Relaxed structures: KPtF6

In KPtF6, every K atom was replaced by Li or Rb. Each began in the structure of KPtF6, and the atoms and the lattice relaxed within its symmetry.

KPtF6 (R-3), relaxed in PBEsol:
{"group": "R-3", "cell": {"a": 7.488, "c": 7.368}, "sites": [["F", "18f", 0.0672, 0.8382, 0.6533], ["K", "3a", 0, 0, 0], ["Pt", "3b", 0, 0, 0.5]]}

KPtF6 (R-3), relaxed in r2SCAN+D3(BJ)+SOC:
{"group": "R-3", "cell": {"a": 7.356, "c": 7.221}, "sites": [["F", "18f", 0.0584, 0.8286, 0.6569], ["K", "3a", 0, 0, 0], ["Pt", "3b", 0, 0, 0.5]]}

LiPtF6 (R-3), unstable to distortion according to a learned potential, relaxed in r2SCAN (doubtful):
{"group": "R-3", "cell": {"a": 7.035, "c": 6.868}, "sites": [["F", "18f", 0.0679, 0.8279, 0.6679], ["Li", "3a", 0, 0, 0], ["Pt", "3b", 0, 0, 0.5]]}

LiPtF6 (R-3), unstable to distortion according to a learned potential, relaxed in PBEsol:
{"group": "R-3", "cell": {"a": 7.171, "c": 6.779}, "sites": [["F", "18f", 0.0714, 0.8351, 0.6705], ["Li", "3a", 0, 0, 0], ["Pt", "3b", 0, 0, 0.5]]}

LiPtF6 (R-3), unstable to distortion according to a learned potential, relaxed in r2SCAN+D3(BJ)+SOC:
{"group": "R-3", "cell": {"a": 7.099, "c": 6.697}, "sites": [["F", "18f", 0.0621, 0.8273, 0.6739], ["Li", "3a", 0, 0, 0], ["Pt", "3b", 0, 0, 0.5]]}

RbPtF6 (R-3m), relaxed in r2SCAN (doubtful: the cell's symmetry or starting geometry may have kept it from a lower structure):
{"group": "R-3m", "cell": {"a": 7.704, "c": 7.541}, "sites": [["F", "18h", 0.1037, 0.5519, 0.3153], ["Pt", "3b", 0, 0, 0.5], ["Rb", "3a", 0, 0, 0]]}

RbPtF6 (R-3m), relaxed in PBEsol (doubtful: the cell's symmetry or starting geometry may have kept it from a lower structure):
{"group": "R-3m", "cell": {"a": 7.765, "c": 7.609}, "sites": [["F", "18h", 0.1056, 0.5528, 0.3143], ["Pt", "3b", 0, 0, 0.5], ["Rb", "3a", 0, 0, 0]]}

RbPtF6 (R-3m), relaxed in r2SCAN+D3(BJ)+SOC (doubtful: the cell's symmetry or starting geometry may have kept it from a lower structure):
{"group": "R-3m", "cell": {"a": 7.682, "c": 7.485}, "sites": [["F", "18h", 0.1039, 0.5519, 0.3169], ["Pt", "3b", 0, 0, 0.5], ["Rb", "3a", 0, 0, 0]]}

RbPtF6 (R-3), held on the lattice of KPtF6, relaxed in r2SCAN:
{"group": "R-3", "cell": {"a": 7.374, "c": 7.283}, "sites": [["F", "18f", 0.0462, 0.8191, 0.6532], ["Pt", "3b", 0, 0, 0.5], ["Rb", "3a", 0, 0, 0]]}

RbPtF6 (R-3), held on the lattice of KPtF6, relaxed in PBEsol:
{"group": "R-3", "cell": {"a": 7.488, "c": 7.368}, "sites": [["F", "18f", 0.0527, 0.8269, 0.6519], ["Pt", "3b", 0, 0, 0.5], ["Rb", "3a", 0, 0, 0]]}

RbPtF6 (R-3), held on the lattice of KPtF6, relaxed in r2SCAN+D3(BJ)+SOC:
{"group": "R-3", "cell": {"a": 7.357, "c": 7.221}, "sites": [["F", "18f", 0.0481, 0.8205, 0.6548], ["Pt", "3b", 0, 0, 0.5], ["Rb", "3a", 0, 0, 0]]}
